Relaxed surfaces of Ca13Al14 (C2/m)

Miller indices refer to the conventional cell with roughly a = 15.5 Å, b = 9.8 Å, c = 9.7 Å, beta = 108.2°. A slab's termination, or an adsorbate's site, needn't be the most stable one. Unless it was free, the lattice is the bulk crystal's, which may come from another functional.

A (10-1) slab with Ca12 beyond the crystal's formula (28 Al and 38 Ca atoms), relaxed in r2SCAN:
66
Lattice="9.81 0 0 0 15.4442 0 0 0 26.7694" pbc="T T F"
Ca 0 11.027 7.561
Ca 2.925 8.7 7.74
Ca 6.885 8.7 7.74
Ca 4.905 14.514 8.319
Ca 2.015 1.378 8.645
Ca 7.795 1.378 8.645
Ca 2.993 4.848 9.11
Ca 6.817 4.848 9.11
Ca 0 7.128 9.264
Al 4.905 7.277 9.665
Ca 2.136 12.942 9.934
Ca 7.674 12.942 9.934
Al 0 3.739 10.017
Al 4.905 2.254 10.151
Ca 4.905 10.413 10.166
Al 1.337 9.974 10.264
Al 8.473 9.974 10.264
Al 2.665 7.74 11.027
Al 7.145 7.74 11.027
Al 3.511 0.033 11.062
Al 6.299 0.033 11.062
Ca 0 0.066 11.244
Al 1.313 5.515 11.738
Al 8.497 5.515 11.738
Al 4.905 13.256 11.935
Al 0 11.763 12.004
Ca 4.905 5.032 12.175
Ca 2.18 2.591 12.345
Ca 7.63 2.591 12.345
Al 4.905 8.203 12.501
Ca 0 8.438 12.833
Ca 2.879 10.646 13.091
Ca 6.931 10.646 13.091
Ca 2.026 14.034 13.679
Ca 7.784 14.034 13.679
Ca 4.905 0.798 13.937
Al 0 1.033 14.268
Ca 2.725 6.645 14.424
Ca 7.085 6.645 14.424
Ca 0 4.204 14.594
Al 0 11.424 14.834
Al 4.905 12.918 14.765
Al 3.592 3.721 15.031
Al 6.218 3.721 15.031
Ca 4.905 9.17 15.525
Al 2.24 1.496 15.742
Al 7.57 1.496 15.742
Al 1.394 9.203 15.707
Al 8.416 9.203 15.707
Al 3.568 14.706 16.505
Al 6.242 14.706 16.505
Al 0 6.982 16.618
Ca 0 14.268 16.603
Al 4.905 5.497 16.752
Ca 2.769 11.739 16.836
Ca 7.041 11.739 16.836
Al 0 1.959 17.105
Ca 4.905 2.108 17.505
Ca 1.912 4.388 17.659
Ca 7.898 4.388 17.659
Ca 2.89 7.858 18.124
Ca 6.92 7.858 18.124
Ca 0 10.166 18.45
Ca 1.98 0.536 19.03
Ca 7.83 0.536 19.03
Ca 4.905 13.653 19.209

A (10-1) slab with Ca10 beyond the crystal's formula (28 Al and 36 Ca atoms), relaxed in r2SCAN:
64
Lattice="9.81 0 0 0 15.4442 0 0 0 26.3249" pbc="T T F"
Ca 2.052 2.661 7.63
Ca 7.758 2.661 7.63
Ca 0 8.26 8.121
Ca 2.899 10.635 8.418
Ca 6.911 10.635 8.418
Ca 1.925 14.123 8.877
Ca 7.885 14.123 8.877
Ca 4.905 0.893 9.125
Al 0 1.103 9.439
Ca 2.863 6.686 9.602
Ca 6.947 6.686 9.602
Al 0 11.483 9.939
Al 4.905 12.931 9.867
Ca 0 4.242 9.996
Al 3.58 3.75 10.126
Al 6.23 3.75 10.126
Al 2.237 1.517 10.843
Al 7.573 1.517 10.843
Al 1.407 9.232 10.808
Al 8.403 9.232 10.808
Ca 4.905 9.337 11.008
Al 3.591 14.736 11.548
Al 6.219 14.736 11.548
Al 0 7.044 11.698
Al 4.905 5.552 11.819
Ca 0 14.291 11.943
Ca 2.706 11.816 12.109
Ca 7.104 11.816 12.109
Al 0 2.01 12.283
Ca 4.905 2.217 12.663
Ca 2.018 4.449 12.905
Ca 7.792 4.449 12.905
Ca 2.887 7.815 13.42
Ca 6.923 7.815 13.42
Ca 0 10.047 13.662
Al 4.905 10.254 14.042
Ca 2.199 0.448 14.216
Ca 7.611 0.448 14.216
Ca 4.905 13.417 14.382
Al 0 6.712 14.506
Al 4.905 5.22 14.627
Al 1.314 12.972 14.776
Al 8.496 12.972 14.776
Ca 0 2.927 15.317
Al 3.498 3.032 15.517
Al 6.312 3.032 15.517
Al 2.668 10.747 15.482
Al 7.142 10.747 15.482
Al 1.325 8.514 16.199
Al 8.485 8.514 16.199
Ca 4.905 8.022 16.329
Al 4.905 0.781 16.386
Al 0 14.777 16.458
Ca 2.042 5.578 16.723
Ca 7.768 5.578 16.723
Al 4.905 11.161 16.886
Ca 0 11.371 17.2
Ca 2.98 13.585 17.448
Ca 6.83 13.585 17.448
Ca 2.006 1.629 17.907
Ca 7.804 1.629 17.907
Ca 4.905 4.004 18.204
Ca 2.853 9.603 18.695
Ca 6.957 9.603 18.695

A (10-1) slab with Al2Ca24 beyond the crystal's formula (58 Al and 76 Ca atoms), relaxed in r2SCAN:
134
Lattice="15.4442 0 0 0 19.62 0 0 0 26.7694" pbc="T T F"
Ca 11.005 0.013 7.558
Ca 11.24 9.782 7.591
Ca 8.692 12.672 7.75
Ca 8.729 16.668 7.74
Ca 8.739 2.97 7.769
Ca 8.697 6.922 7.781
Al 14.412 9.762 8.121
Ca 14.508 5.049 8.335
Ca 14.513 14.591 8.324
Ca 1.364 2.06 8.622
Ca 1.438 7.868 8.581
Ca 1.417 11.709 8.552
Ca 1.367 17.605 8.601
Ca 4.853 3.012 9.121
Ca 4.871 6.833 9.15
Ca 4.866 12.773 9.102
Ca 4.854 16.618 9.075
Ca 7.137 0.007 9.242
Ca 7.119 9.803 9.317
Al 7.28 14.699 9.646
Al 7.285 4.917 9.696
Ca 12.924 2.191 9.906
Ca 12.93 17.448 9.881
Al 3.741 0.011 9.989
Ca 12.933 7.727 10.004
Ca 12.947 11.867 9.958
Al 2.256 4.927 10.137
Al 3.782 9.8 10.08
Al 2.251 14.695 10.073
Ca 10.41 4.959 10.212
Ca 10.411 14.656 10.16
Al 9.974 1.34 10.268
Al 9.959 8.48 10.323
Al 9.96 11.136 10.305
Al 9.969 18.281 10.254
Al 7.746 2.669 11.047
Al 0.022 3.531 11.047
Al 7.741 12.478 11.036
Al 0.076 13.301 11.04
Al 0.04 16.101 10.999
Al 7.735 16.946 11.003
Al 0.061 6.306 11.094
Al 7.746 7.142 11.078
Ca 0.042 0.018 11.199
Ca 0.085 9.788 11.162
Al 5.519 1.311 11.735
Al 5.513 18.306 11.705
Al 5.53 8.498 11.801
Al 5.527 11.125 11.772
Al 13.287 14.701 11.869
Al 13.26 4.916 11.953
Al 11.773 19.615 11.968
Al 11.719 9.818 12.098
Ca 5.026 14.71 12.14
Ca 5.043 4.909 12.198
Ca 2.584 2.19 12.323
Ca 2.593 11.956 12.342
Ca 2.579 17.451 12.295
Ca 2.6 7.642 12.375
Al 8.209 4.9 12.545
Al 8.204 14.719 12.497
Ca 8.437 19.613 12.818
Ca 8.419 9.818 12.88
Ca 10.648 2.871 13.101
Ca 10.634 12.705 13.123
Ca 10.641 16.725 13.066
Ca 10.642 6.94 13.155
Ca 14.046 11.82 13.647
Ca 14.039 17.585 13.614
Ca 14.032 2.034 13.668
Ca 14.04 7.8 13.703
Ca 0.817 14.707 13.89
Ca 0.799 4.912 13.951
Al 1.027 0.005 14.225
Al 1.032 9.806 14.272
Ca 6.652 2.715 14.447
Ca 6.643 12.569 14.427
Ca 6.636 16.883 14.394
Ca 6.657 7.073 14.474
Ca 4.21 9.815 14.63
Ca 4.193 19.616 14.571
Al 12.961 14.707 14.672
Al 12.907 4.91 14.801
Al 11.42 19.609 14.817
Al 11.393 9.824 14.9
Al 3.717 3.594 15.034
Al 3.709 13.4 14.998
Al 3.706 16.027 14.969
Al 3.723 6.219 15.064
Ca 9.194 4.887 15.57
Ca 9.151 14.737 15.607
Al 9.214 1.374 15.722
Al 1.49 2.236 15.722
Al 9.16 11.224 15.729
Al 1.495 12.047 15.733
Al 1.49 17.383 15.691
Al 9.175 18.219 15.676
Al 1.501 7.579 15.766
Al 9.196 8.424 15.77
Al 14.721 16.045 16.446
Al 14.706 3.565 16.502
Al 14.711 6.244 16.515
Al 14.72 13.389 16.464
Ca 14.269 9.869 16.61
Al 6.98 19.598 16.632
Ca 14.27 19.566 16.558
Al 6.985 9.83 16.696
Al 5.454 14.725 16.689
Al 5.495 4.894 16.78
Ca 11.733 12.658 16.812
Ca 11.747 16.798 16.766
Ca 11.756 2.714 16.863
Ca 11.75 7.077 16.889
Al 1.956 9.826 17.123
Al 1.951 19.608 17.073
Ca 2.099 4.898 17.527
Ca 2.117 14.722 17.453
Ca 4.383 1.893 17.648
Ca 4.365 17.692 17.62
Ca 4.382 7.907 17.694
Ca 4.37 11.752 17.667
Ca 7.872 2.845 18.148
Ca 7.869 6.92 18.168
Ca 7.819 12.816 18.217
Ca 7.798 16.657 18.189
Ca 10.167 9.934 18.445
Ca 10.172 19.476 18.435
Al 10.268 14.763 18.648
Ca 0.497 1.935 19.001
Ca 0.507 7.857 19.029
Ca 0.544 11.853 19.02
Ca 0.539 17.603 18.989
Ca 13.675 4.892 19.212
Ca 13.44 14.743 19.178

A (10-1) slab with Ca20 beyond the crystal's formula (56 Al and 72 Ca atoms), relaxed in r2SCAN:
128
Lattice="15.4442 0 0 0 19.62 0 0 0 26.7694" pbc="T T F"
Ca 10.914 0.046 7.538
Ca 8.732 16.608 7.741
Ca 8.654 3.013 7.807
Ca 8.828 12.624 7.845
Ca 14.549 4.925 8.331
Ca 14.464 14.691 8.327
Ca 1.362 17.615 8.633
Ca 1.383 2.036 8.659
Ca 1.382 7.809 8.662
Ca 1.408 11.792 8.654
Ca 4.951 12.698 9.042
Ca 4.849 16.58 9.088
Ca 4.849 3.016 9.162
Ca 4.778 6.77 9.21
Ca 7.12 19.606 9.217
Ca 7.196 9.681 9.358
Al 7.233 4.965 9.737
Al 7.292 14.665 9.669
Ca 12.903 11.823 9.81
Ca 12.872 2.219 9.925
Ca 12.943 7.798 9.87
Ca 12.926 17.509 9.88
Al 3.734 0.002 10.004
Ca 10.346 5.184 10.076
Al 3.746 9.768 10.063
Al 2.238 14.695 10.143
Al 2.232 4.913 10.197
Ca 10.427 14.672 10.19
Al 9.958 18.263 10.243
Al 9.931 1.324 10.257
Al 9.969 11.087 10.342
Al 9.993 8.458 10.413
Al 7.712 2.671 11.035
Al 0.002 13.282 11.019
Al 0.004 16.105 11.011
Al 7.73 16.931 11.003
Al 0.001 3.52 11.079
Al 0 6.309 11.089
Al 7.745 12.445 11.055
Ca 0.015 0.054 11.231
Al 7.736 7.143 11.192
Ca 0.099 9.8 11.266
Al 5.515 1.285 11.743
Al 5.512 18.283 11.699
Al 5.518 8.484 11.801
Al 5.528 11.11 11.758
Al 13.23 4.917 11.944
Al 13.258 14.701 11.886
Al 11.754 0.007 11.975
Al 11.791 9.817 12.09
Ca 5.033 14.676 12.134
Ca 5.04 4.913 12.224
Ca 2.58 2.204 12.337
Ca 2.6 11.978 12.323
Ca 2.573 17.452 12.258
Ca 2.583 7.612 12.386
Al 8.222 4.886 12.511
Al 8.198 14.705 12.494
Ca 8.437 19.618 12.816
Ca 8.416 9.815 12.929
Ca 10.659 2.898 13.029
Ca 10.673 6.917 13.134
Ca 10.655 12.69 13.113
Ca 10.64 16.745 13.076
Ca 14.007 17.608 13.635
Ca 14.022 2.007 13.74
Ca 14.041 7.78 13.693
Ca 14.025 11.835 13.656
Ca 0.82 14.71 13.841
Ca 0.799 4.907 13.953
Al 1.014 0.019 14.259
Al 1.038 9.82 14.275
Ca 6.656 2.701 14.432
Ca 6.636 12.547 14.447
Ca 6.653 16.913 14.384
Ca 6.663 7.073 14.511
Ca 4.196 19.612 14.546
Ca 4.203 9.849 14.636
Al 12.889 14.708 14.68
Al 12.927 4.898 14.794
Al 11.451 19.608 14.826
Al 11.422 9.824 14.884
Al 3.721 3.62 15.027
Al 3.708 13.415 15.011
Al 3.718 16.041 14.968
Al 3.724 6.242 15.07
Ca 9.22 4.851 15.539
Ca 9.137 14.725 15.503
Al 1.5 17.382 15.578
Al 9.235 1.385 15.69
Al 1.524 2.234 15.734
Al 1.491 12.08 15.715
Al 9.236 18.216 15.68
Al 1.506 7.593 15.766
Al 9.232 8.42 15.758
Al 9.234 11.243 15.751
Al 14.711 13.438 16.427
Al 14.687 16.067 16.357
Al 14.749 3.581 16.513
Al 14.722 6.262 16.526
Al 6.998 9.83 16.627
Ca 14.253 9.853 16.579
Al 7.004 19.612 16.572
Al 5.49 14.757 16.707
Ca 14.334 19.341 16.693
Ca 11.808 2.686 16.845
Al 5.502 4.903 16.766
Ca 11.754 7.016 16.889
Ca 11.738 16.727 16.899
Ca 11.777 12.702 16.96
Al 2.003 19.56 17.032
Al 1.944 9.86 17.1
Ca 2.04 14.844 17.411
Ca 4.387 1.889 17.608
Ca 2.116 4.919 17.552
Ca 4.458 17.755 17.559
Ca 4.387 7.945 17.681
Ca 4.285 11.827 17.728
Ca 7.853 2.869 18.11
Ca 7.874 6.91 18.136
Ca 7.828 12.732 18.115
Ca 7.854 16.716 18.107
Ca 10.217 9.834 18.442
Ca 10.131 19.6 18.438
Ca 0.408 11.901 18.925
Ca 0.582 1.892 18.962
Ca 0.504 7.917 19.028
Ca 13.766 4.859 19.232

A (10-1) slab with Ca18 beyond the crystal's formula (56 Al and 70 Ca atoms), relaxed in r2SCAN:
126
Lattice="15.4442 0 0 0 19.62 0 0 0 26.3249" pbc="T T F"
Ca 2.641 2.047 7.624
Ca 2.647 17.615 7.634
Ca 2.586 7.716 7.684
Ca 8.254 -0.002 8.127
Ca 8.292 9.819 8.122
Ca 10.613 2.917 8.433
Ca 10.62 6.915 8.446
Ca 10.625 12.712 8.424
Ca 10.652 16.727 8.423
Ca 14.19 17.644 8.834
Ca 14.099 1.903 8.883
Ca 14.114 7.869 8.912
Ca 14.039 11.654 8.961
Ca 0.864 4.873 9.139
Ca 0.992 14.618 9.102
Al 1.096 0.003 9.453
Al 1.054 9.811 9.464
Ca 6.675 2.882 9.581
Ca 6.623 7.025 9.615
Ca 6.739 12.743 9.613
Ca 6.689 16.762 9.603
Ca 4.164 10.09 9.806
Al 12.985 14.687 9.812
Al 11.469 0.005 9.939
Al 12.91 4.902 9.892
Ca 4.224 0.021 10.006
Al 11.462 9.803 9.97
Al 3.734 3.536 10.134
Al 3.716 6.179 10.124
Al 3.756 16.005 10.104
Al 3.783 13.37 10.162
Al 9.209 1.413 10.808
Al 9.202 8.401 10.831
Al 9.229 11.214 10.826
Al 1.536 17.372 10.822
Al 9.243 18.208 10.809
Al 1.499 2.22 10.864
Al 1.488 7.553 10.853
Al 1.523 12.036 10.901
Ca 9.282 4.938 11.034
Ca 9.35 14.736 11.019
Al 14.765 13.394 11.533
Al 14.769 16.017 11.521
Al 14.715 3.563 11.558
Al 14.724 6.193 11.572
Al 7.013 9.822 11.674
Al 7.047 19.607 11.68
Al 5.549 4.905 11.818
Al 5.572 14.728 11.852
Ca 14.275 19.607 11.932
Ca 14.298 9.793 11.963
Ca 11.791 2.715 12.093
Ca 11.793 7.111 12.112
Ca 11.825 12.523 12.103
Ca 11.847 16.905 12.098
Al 2.035 9.794 12.238
Al 1.988 19.605 12.302
Ca 2.208 4.898 12.667
Ca 2.217 14.72 12.679
Ca 4.462 7.816 12.807
Ca 4.439 2.017 12.915
Ca 4.471 11.821 12.886
Ca 4.448 17.602 12.889
Ca 7.793 2.894 13.439
Ca 7.825 12.698 13.41
Ca 7.816 16.733 13.436
Ca 7.802 6.899 13.518
Ca 10.047 19.615 13.646
Ca 10.056 9.817 13.658
Al 10.276 14.73 14.023
Al 10.229 4.921 14.087
Ca 0.439 2.192 14.221
Ca 0.47 7.604 14.213
Ca 0.473 12 14.232
Ca 0.417 17.43 14.227
Ca 13.41 4.922 14.361
Ca 13.433 14.728 14.393
Al 6.715 9.81 14.507
Al 6.692 19.607 14.473
Al 5.217 14.728 14.645
Al 5.251 4.893 14.651
Al 12.943 1.321 14.791
Al 12.984 8.522 14.753
Al 12.993 11.152 14.767
Al 12.939 18.318 14.804
Ca 2.982 9.777 15.291
Ca 2.914 19.599 15.306
Al 10.741 2.679 15.424
Al 3.035 3.501 15.499
Al 3.062 6.314 15.494
Al 10.776 7.162 15.472
Al 10.764 12.495 15.461
Al 3.055 13.302 15.517
Al 3.021 16.127 15.516
Al 10.728 16.963 15.503
Al 8.481 1.345 16.163
Al 8.548 8.536 16.2
Al 8.53 11.179 16.191
Al 8.507 18.33 16.221
Ca 8.04 14.694 16.319
Al 0.802 4.912 16.355
Al 14.798 9.813 16.433
Al 0.794 14.71 16.386
Al 14.723 0.028 16.513
Ca 8.1 4.625 16.519
Ca 5.525 1.972 16.712
Ca 5.641 7.69 16.71
Ca 5.589 11.833 16.744
Ca 5.575 17.573 16.721
Al 11.21 4.904 16.861
Al 11.168 14.712 16.871
Ca 11.271 0.097 17.223
Ca 11.399 9.842 17.186
Ca 13.669 3.061 17.364
Ca 13.594 6.846 17.413
Ca 13.609 12.812 17.442
Ca 13.518 16.691 17.491
Ca 1.639 2.003 17.901
Ca 1.644 7.8 17.879
Ca 1.651 11.798 17.892
Ca 1.612 17.608 17.901
Ca 3.972 4.896 18.202
Ca 4.01 14.717 18.198
Ca 9.678 6.999 18.641
Ca 9.623 12.668 18.701
Ca 9.617 16.72 18.691

A (10-1) slab with Ca16 beyond the crystal's formula (56 Al and 68 Ca atoms), relaxed in r2SCAN:
124
Lattice="15.4442 0 0 0 19.62 0 0 0 26.3249" pbc="T T F"
Ca 2.664 1.991 7.606
Ca 2.658 17.591 7.627
Ca 8.257 -0.002 8.139
Ca 8.409 9.811 8.123
Ca 10.653 2.897 8.433
Ca 10.601 6.883 8.441
Ca 10.593 12.742 8.461
Ca 10.651 16.722 8.46
Ca 14.195 1.938 8.802
Ca 14.183 17.659 8.824
Ca 13.994 7.957 9.003
Ca 13.977 11.694 9.032
Ca 0.99 4.997 9.062
Ca 0.967 14.612 9.111
Al 1.122 19.604 9.446
Ca 6.698 2.887 9.594
Ca 6.703 7.003 9.636
Ca 6.692 12.621 9.623
Ca 6.691 16.729 9.582
Al 0.851 9.835 9.669
Ca 3.969 9.817 9.691
Al 12.999 4.922 9.786
Al 12.973 14.701 9.835
Al 11.478 0.001 9.928
Ca 4.248 -0.001 9.99
Al 11.423 9.81 9.999
Al 3.762 3.632 10.062
Al 3.785 6.27 10.125
Al 3.769 13.337 10.144
Al 3.754 15.975 10.09
Al 9.23 1.423 10.815
Al 1.561 2.236 10.789
Al 1.542 7.591 10.842
Al 1.547 17.364 10.822
Al 9.233 18.215 10.822
Al 9.221 8.396 10.876
Al 9.221 11.212 10.874
Al 1.518 12.051 10.907
Ca 9.296 4.902 11.048
Ca 9.281 14.719 11.055
Al 14.789 3.577 11.463
Al 14.787 6.212 11.504
Al 14.761 16.046 11.521
Al 14.752 13.421 11.579
Al 7.053 0.013 11.691
Al 7.001 9.801 11.653
Al 5.585 4.924 11.839
Al 5.581 14.694 11.833
Ca 14.28 19.607 11.895
Ca 11.851 2.725 12.044
Ca 11.818 7.068 12.101
Ca 14.167 9.823 12.074
Ca 11.828 16.895 12.107
Ca 11.795 12.555 12.162
Al 1.963 9.812 12.277
Al 2.005 19.611 12.273
Ca 2.207 4.918 12.629
Ca 2.21 14.7 12.678
Ca 4.463 7.831 12.806
Ca 4.467 11.783 12.821
Ca 4.451 2.044 12.855
Ca 4.451 17.575 12.867
Ca 7.797 2.932 13.504
Ca 7.801 6.884 13.519
Ca 7.812 12.671 13.47
Ca 7.812 16.76 13.457
Ca 10.053 0.015 13.647
Ca 10.057 9.797 13.695
Al 10.301 4.903 14.048
Al 10.259 14.724 14.052
Ca 0.469 2.16 14.163
Ca 0.445 7.647 14.224
Ca 0.436 17.44 14.218
Ca 13.541 4.892 14.251
Ca 0.413 11.99 14.281
Ca 13.428 14.728 14.43
Al 6.682 0.021 14.492
Al 6.679 9.791 14.486
Al 5.211 14.702 14.633
Al 12.956 1.294 14.746
Al 5.263 4.914 14.671
Al 12.921 8.502 14.821
Al 12.947 18.289 14.804
Al 12.919 11.138 14.862
Ca 2.968 9.813 15.277
Ca 2.983 19.616 15.27
Al 10.746 2.664 15.418
Al 3.043 6.319 15.449
Al 3.043 3.503 15.451
Al 10.722 7.124 15.483
Al 10.703 12.479 15.536
Al 3.034 13.292 15.51
Al 3.031 16.12 15.503
Al 10.717 16.971 15.503
Al 8.495 1.378 16.181
Al 8.479 8.445 16.199
Al 8.509 18.36 16.235
Al 0.841 4.905 16.326
Al 8.502 11.083 16.263
Ca 8.016 14.716 16.335
Al 0.785 14.714 16.397
Al 14.735 0.014 16.49
Al 14.709 9.793 16.539
Ca 8.295 4.897 16.634
Ca 5.572 2.094 16.702
Al 11.413 4.88 16.656
Ca 5.561 7.712 16.689
Ca 5.565 11.828 16.731
Ca 5.573 17.606 16.743
Al 11.142 14.731 16.879
Ca 11.297 0.103 17.214
Ca 13.731 3.021 17.293
Ca 13.714 6.758 17.322
Ca 11.273 9.718 17.263
Ca 13.513 12.777 17.523
Ca 13.525 16.676 17.501
Ca 1.671 1.973 17.864
Ca 1.663 7.832 17.884
Ca 1.61 11.818 17.892
Ca 1.613 17.613 17.865
Ca 3.854 4.904 18.202
Ca 4.007 14.717 18.185
Ca 9.6 12.724 18.719
Ca 9.606 16.744 18.698

A (10-1) slab with Ca8 beyond the crystal's formula (28 Al and 34 Ca atoms), relaxed in r2SCAN:
62
Lattice="9.81 0 0 0 15.4442 0 0 0 26.3249" pbc="T T F"
Ca 7.777 2.55 7.679
Ca 0.004 8.271 8.144
Ca 2.917 10.598 8.443
Ca 6.915 10.636 8.456
Ca 7.823 14.172 8.873
Ca 1.829 14.012 8.972
Ca 4.779 0.969 9.109
Al 0.009 1.036 9.489
Ca 7.01 6.633 9.617
Ca 2.944 6.722 9.608
Ca 0.262 4.148 9.828
Al 4.874 12.959 9.839
Al 9.806 11.439 9.97
Al 6.158 3.723 10.095
Al 3.53 3.764 10.166
Al 7.545 1.51 10.835
Al 1.411 9.203 10.833
Al 8.391 9.208 10.834
Al 2.218 1.508 10.921
Ca 4.952 9.296 11.049
Al 3.563 14.747 11.544
Al 6.186 14.758 11.541
Al 9.808 7.017 11.666
Al 4.918 5.568 11.851
Ca 9.782 14.274 11.957
Ca 2.72 11.799 12.089
Ca 7.1 11.822 12.106
Al 9.783 2.011 12.256
Ca 4.908 2.208 12.684
Ca 7.815 4.459 12.794
Ca 2.012 4.46 12.888
Ca 2.893 7.803 13.437
Ca 6.9 7.805 13.531
Ca 9.807 10.056 13.641
Al 4.932 10.252 14.069
Ca 7.615 0.442 14.219
Ca 2.185 0.465 14.236
Ca 4.933 13.434 14.368
Al 9.797 6.696 14.474
Al 4.907 5.246 14.659
Al 8.529 12.95 14.784
Al 1.342 12.961 14.781
Ca 9.763 2.967 15.275
Al 2.687 10.756 15.404
Al 3.494 3.061 15.492
Al 6.324 3.056 15.491
Al 7.17 10.754 15.489
Al 1.375 8.5 16.159
Al 8.557 8.541 16.23
Al 4.909 0.824 16.355
Ca 4.643 8.115 16.496
Al 0.031 14.749 16.485
Ca 1.961 5.541 16.717
Ca 7.705 5.631 16.708
Al 4.896 11.228 16.836
Ca 0.126 11.295 17.216
Ca 3.076 13.696 17.353
Ca 6.892 13.536 17.452
Ca 7.8 1.628 17.869
Ca 1.988 1.666 17.882
Ca 4.901 3.992 18.18
Ca 6.938 9.713 18.646

A (10-1) slab with Ca14 beyond the crystal's formula (56 Al and 66 Ca atoms), relaxed in r2SCAN:
122
Lattice="15.4442 0 0 0 19.62 0 0 0 26.3249" pbc="T T F"
Ca 2.601 2.02 7.652
Ca 8.283 19.589 8.143
Ca 8.4 9.829 8.15
Ca 10.64 2.894 8.442
Ca 10.589 6.892 8.451
Ca 10.594 12.745 8.496
Ca 10.616 16.685 8.475
Ca 14.177 1.959 8.831
Ca 14.054 17.752 8.943
Ca 13.978 7.977 8.999
Ca 14.004 11.716 9.013
Ca 0.963 5.035 9.061
Ca 1.053 14.705 9.142
Al 1.051 19.596 9.445
Ca 6.63 2.806 9.565
Ca 6.689 7.004 9.62
Ca 6.76 16.635 9.611
Al 0.861 9.84 9.653
Ca 3.979 9.826 9.7
Ca 6.712 12.625 9.678
Al 12.983 4.937 9.785
Al 13.014 14.719 9.8
Ca 4.152 19.292 9.786
Al 3.725 3.7 10.032
Al 11.418 9.816 10.005
Al 11.445 19.616 9.952
Al 3.761 6.329 10.115
Al 3.796 13.39 10.165
Al 3.798 15.999 10.154
Al 9.207 1.421 10.822
Al 1.533 2.26 10.771
Al 1.548 17.366 10.844
Al 9.223 18.204 10.846
Al 1.518 7.613 10.865
Al 9.209 8.399 10.884
Al 9.226 11.222 10.91
Al 1.551 12.063 10.863
Ca 9.246 4.885 11.039
Ca 9.302 14.676 11.126
Al 14.777 3.607 11.473
Al 14.765 6.237 11.512
Al 14.784 13.417 11.55
Al 14.786 16.049 11.508
Al 7.01 19.615 11.617
Al 7.012 9.814 11.683
Al 5.579 4.921 11.807
Ca 14.246 0.034 11.924
Al 5.608 14.69 11.908
Ca 11.829 2.746 12.06
Ca 11.795 7.058 12.096
Ca 14.177 9.804 12.056
Ca 11.836 16.879 12.105
Al 1.995 0.005 12.202
Ca 11.824 12.539 12.161
Al 1.972 9.835 12.276
Ca 2.2 4.922 12.622
Ca 4.442 2.009 12.719
Ca 2.201 14.702 12.698
Ca 4.469 7.832 12.806
Ca 4.489 11.79 12.823
Ca 4.459 17.591 12.855
Ca 7.775 2.925 13.502
Ca 7.795 6.883 13.519
Ca 7.805 16.744 13.47
Ca 10.062 0.013 13.626
Ca 7.822 12.706 13.606
Ca 10.064 9.793 13.703
Al 10.292 4.88 14.048
Al 10.269 14.71 14.122
Ca 0.44 2.176 14.163
Ca 0.469 7.657 14.229
Ca 0.428 17.456 14.22
Ca 13.531 4.911 14.269
Ca 0.435 11.969 14.265
Al 6.656 0.025 14.417
Ca 13.462 14.681 14.401
Al 6.685 9.794 14.518
Al 5.252 4.901 14.642
Al 5.254 14.72 14.708
Al 12.924 1.298 14.775
Al 12.943 8.478 14.812
Al 12.922 18.286 14.817
Al 12.931 11.108 14.852
Ca 2.962 0.039 15.199
Ca 3.018 9.83 15.286
Al 3.038 3.493 15.415
Al 3.055 6.316 15.441
Al 10.713 2.652 15.462
Al 10.746 7.102 15.46
Al 3.057 13.294 15.503
Al 3.041 16.131 15.479
Al 10.716 16.969 15.481
Al 10.731 12.455 15.554
Al 8.468 1.325 16.16
Al 8.503 8.386 16.209
Al 8.465 18.336 16.171
Al 0.846 4.899 16.32
Al 8.539 11.015 16.293
Al 0.819 14.719 16.373
Al 14.725 9.778 16.54
Ca 8.112 15.043 16.538
Al 14.694 19.616 16.525
Ca 5.552 2.09 16.647
Ca 8.285 4.889 16.625
Al 11.402 4.875 16.672
Ca 5.574 7.711 16.705
Ca 5.504 17.7 16.714
Ca 5.634 11.909 16.76
Al 11.213 14.739 16.88
Ca 11.211 0.01 17.183
Ca 13.704 2.999 17.312
Ca 13.73 6.738 17.326
Ca 11.3 9.68 17.264
Ca 13.654 16.583 17.382
Ca 13.531 12.756 17.493
Ca 1.67 1.97 17.829
Ca 1.648 17.65 17.85
Ca 1.675 7.823 17.874
Ca 1.624 11.821 17.883
Ca 3.864 4.886 18.175
Ca 3.981 14.746 18.182
Ca 9.662 12.695 18.673

A (10-1) slab with Ca6 beyond the crystal's formula (28 Al and 32 Ca atoms), relaxed in r2SCAN:
60
Lattice="9.81 0 0 0 15.4442 0 0 0 25.1495" pbc="T T F"
Ca 0 8.381 7.577
Ca 2.933 10.587 7.895
Ca 6.877 10.587 7.895
Ca 1.878 13.998 8.386
Ca 7.932 13.998 8.386
Ca 4.905 1.039 8.506
Al 0 0.853 9.038
Ca 2.847 6.716 9.041
Ca 6.963 6.716 9.041
Ca 0 3.979 9.083
Al 4.905 13.018 9.174
Al 0 11.414 9.404
Al 3.599 3.793 9.516
Al 6.211 3.793 9.516
Al 2.236 1.567 10.197
Al 7.574 1.567 10.197
Al 1.416 9.217 10.315
Al 8.394 9.217 10.315
Ca 4.905 9.259 10.527
Al 3.584 14.802 10.891
Al 6.226 14.802 10.891
Al 0 6.997 11.043
Al 4.905 5.611 11.282
Ca 0 14.144 11.447
Ca 2.764 11.826 11.527
Ca 7.046 11.826 11.527
Al 0 1.955 11.637
Ca 4.905 2.194 12.049
Ca 1.994 4.47 12.175
Ca 7.816 4.47 12.175
Ca 2.911 7.794 12.975
Ca 6.899 7.794 12.975
Ca 0 10.07 13.1
Al 4.905 10.308 13.513
Ca 2.141 0.438 13.623
Ca 7.669 0.438 13.623
Ca 4.905 13.564 13.703
Al 0 6.653 13.868
Al 4.905 5.267 14.107
Al 1.321 12.906 14.259
Al 8.489 12.906 14.259
Ca 0 3.005 14.623
Al 3.489 3.047 14.835
Al 6.321 3.047 14.835
Al 2.669 10.696 14.953
Al 7.141 10.696 14.953
Al 1.306 8.471 15.633
Al 8.504 8.471 15.633
Al 4.905 0.85 15.746
Al 0 14.69 15.975
Ca 2.058 5.547 16.109
Ca 7.752 5.547 16.109
Ca 4.905 8.284 16.066
Al 4.905 11.411 16.111
Ca 0 11.224 16.644
Ca 3.027 13.71 16.764
Ca 6.783 13.71 16.764
Ca 1.972 1.677 17.254
Ca 7.838 1.677 17.254
Ca 4.905 3.883 17.572
